Relaxed structures from a DFT study of gaseous WO2(OEt)2; name: diethoxodioxotungsten

They can include metastable forms and fragments. An ion may have rearranged or come apart. Learned potentials proposed many of the starting structures.

The neutral form of WO2(OEt)2 (4 C, 10 H, 4 O and 1 W atoms, singlet), relaxed in ωB97X-D3(BJ):
19
pbc="F F F"
W -0.26 0.201 -0.427
O -0.825 1.165 0.864
O -1.232 0.55 -1.787
C -2.756 -1.993 0.568
C -1.498 -2.544 -0.079
O -0.422 -1.608 -0.001
H -3.107 -1.094 0.036
H -3.561 -2.744 0.534
H -2.568 -1.727 1.619
H -1.672 -2.784 -1.142
H -1.156 -3.46 0.429
C 2.357 2.415 0.587
C 2.452 1.663 -0.727
O 1.524 0.581 -0.792
H 3.097 3.231 0.605
H 2.559 1.744 1.436
H 1.356 2.852 0.724
H 3.453 1.223 -0.862
H 2.258 2.329 -1.584

The cation of WO2(OEt)2 (4 C, 10 H, 4 O and 1 W atoms, charge +1, doublet), relaxed in ωB97X-D3(BJ):
19
pbc="F F F"
W -0.458 0.425 -0.828
O -1.092 1.135 0.555
O -1.385 1.326 -2.175
C -2.365 -2.058 0.871
C -1.524 -2.481 -0.308
O -0.81 -1.337 -0.879
H -3.132 -1.324 0.579
H -2.884 -2.943 1.271
H -1.748 -1.637 1.68
H -2.12 -2.884 -1.14
H -0.741 -3.205 -0.043
C 2.144 2.373 0.639
C 2.498 1.432 -0.486
O 1.31 0.721 -0.965
H 3.058 2.888 0.971
H 1.729 1.834 1.505
H 1.427 3.143 0.312
H 3.202 0.644 -0.185
H 2.892 1.948 -1.372

The anion of WO2(OEt)2 (4 C, 10 H, 4 O and 1 W atoms, charge -1, doublet), relaxed in ωB97X-D3(BJ):
19
pbc="F F F"
W -1.172 0.998 0.897
O -2.043 0.311 2.244
O -2.04 2.217 0.006
C -1.523 -2.492 0.002
C -1.143 -1.332 -0.915
O -0.344 -0.385 -0.255
H -2.077 -2.112 0.875
H -2.152 -3.229 -0.528
H -0.617 -3.001 0.369
H -2.066 -0.862 -1.314
H -0.579 -1.717 -1.79
C 2.107 1.778 -0.639
C 1.882 1.101 0.711
O 0.687 1.522 1.313
H 3.074 1.475 -1.08
H 2.099 2.874 -0.526
H 1.301 1.495 -1.334
H 2.719 1.355 1.395
H 1.889 0.004 0.57

The neutral form of WO(OEt)2 (4 C, 10 H, 3 O and 1 W atoms, singlet), relaxed in ωB97X-D3(BJ):
18
pbc="F F F"
W -0.033 -0.076 0.08
O 0.44 1.005 -1.131
C 3.38 -0.888 -0.379
C 2.587 -1.683 0.64
O 1.238 -1.243 0.725
H 3.395 0.181 -0.113
H 4.418 -1.253 -0.42
H 2.935 -0.985 -1.381
H 3.022 -1.59 1.648
H 2.562 -2.755 0.381
C -3.01 1.735 -0.535
C -3.046 0.632 0.505
O -1.782 -0.001 0.652
H -2.723 1.332 -1.52
H -4.002 2.205 -0.625
H -2.279 2.51 -0.257
H -3.772 -0.151 0.234
H -3.328 1.025 1.496

The cation of WO(OEt)2 (4 C, 10 H, 3 O and 1 W atoms, charge +1, doublet), relaxed in ωB97X-D3(BJ):
18
pbc="F F F"
W 0.321 -0.335 0.735
O -1.302 -0.64 1.002
C -0.342 -3.054 -1.554
C 1.03 -2.427 -1.518
O 1.112 -1.416 -0.469
H -1.121 -2.307 -1.775
H -0.581 -3.554 -0.602
H -0.368 -3.814 -2.35
H 1.294 -1.906 -2.45
H 1.826 -3.146 -1.277
C -0.983 2.954 1.471
C 0.473 2.794 1.108
O 0.814 1.385 0.937
H -1.641 2.563 0.679
H -1.206 4.024 1.596
H -1.219 2.447 2.42
H 0.739 3.276 0.156
H 1.155 3.155 1.891

The anion of WO(OEt)2 (4 C, 10 H, 3 O and 1 W atoms, charge -1, doublet), relaxed in ωB97X-D3(BJ):
18
pbc="F F F"
W 0.375 0.879 0.309
O 0.798 1.702 -1.139
C 3.157 -1.281 -0.424
C 2.194 -1.522 0.735
O 1.62 -0.33 1.198
H 3.959 -0.589 -0.117
H 3.616 -2.227 -0.765
H 2.618 -0.819 -1.267
H 2.742 -1.997 1.576
H 1.413 -2.241 0.414
C -3.028 1.453 -0.694
C -2.646 0.633 0.534
O -1.414 1.031 1.071
H -2.264 1.327 -1.479
H -4.01 1.142 -1.093
H -3.073 2.525 -0.439
H -2.633 -0.442 0.263
H -3.425 0.758 1.316

The neutral form of WO2(OEt) (2 C, 5 H, 3 O and 1 W atoms, doublet), relaxed in ωB97X-D3(BJ):
11
pbc="F F F"
W 0.432 1.5 1.538
O -0.456 2.634 0.621
O 0.26 1.73 3.222
C -0.331 -0.38 -1.3
C 0.242 -1.13 -0.114
O 0.643 -0.247 0.929
H -1.209 0.201 -1.008
H -0.627 -1.086 -2.08
H 0.41 0.305 -1.721
H 1.127 -1.704 -0.397
H -0.491 -1.822 0.31

The cation of WO2(OEt) (2 C, 5 H, 3 O and 1 W atoms, charge +1, singlet), relaxed in ωB97X-D3(BJ):
11
pbc="F F F"
W 0.686 1.511 1.668
O 0.058 2.609 0.566
O -0.529 1.302 2.807
C -0.433 -0.371 -1.226
C 0.326 -1.051 -0.116
O 0.873 -0.046 0.807
H -1.288 0.188 -0.84
H -0.813 -1.141 -1.901
H 0.21 0.297 -1.8
H 1.203 -1.596 -0.466
H -0.293 -1.701 0.502

The anion of WO2(OEt) (2 C, 5 H, 3 O and 1 W atoms, charge -1, singlet), relaxed in ωB97X-D3(BJ):
11
pbc="F F F"
W 0.155 0.946 1.897
O -0.825 2.252 1.304
O 0.694 1.085 3.54
C -0.435 -0.062 -1.287
C 0.412 -1.022 -0.463
O 0.643 -0.573 0.841
H -1.408 0.093 -0.813
H -0.586 -0.456 -2.299
H 0.052 0.915 -1.352
H 1.382 -1.176 -0.956
H -0.084 -2.002 -0.412
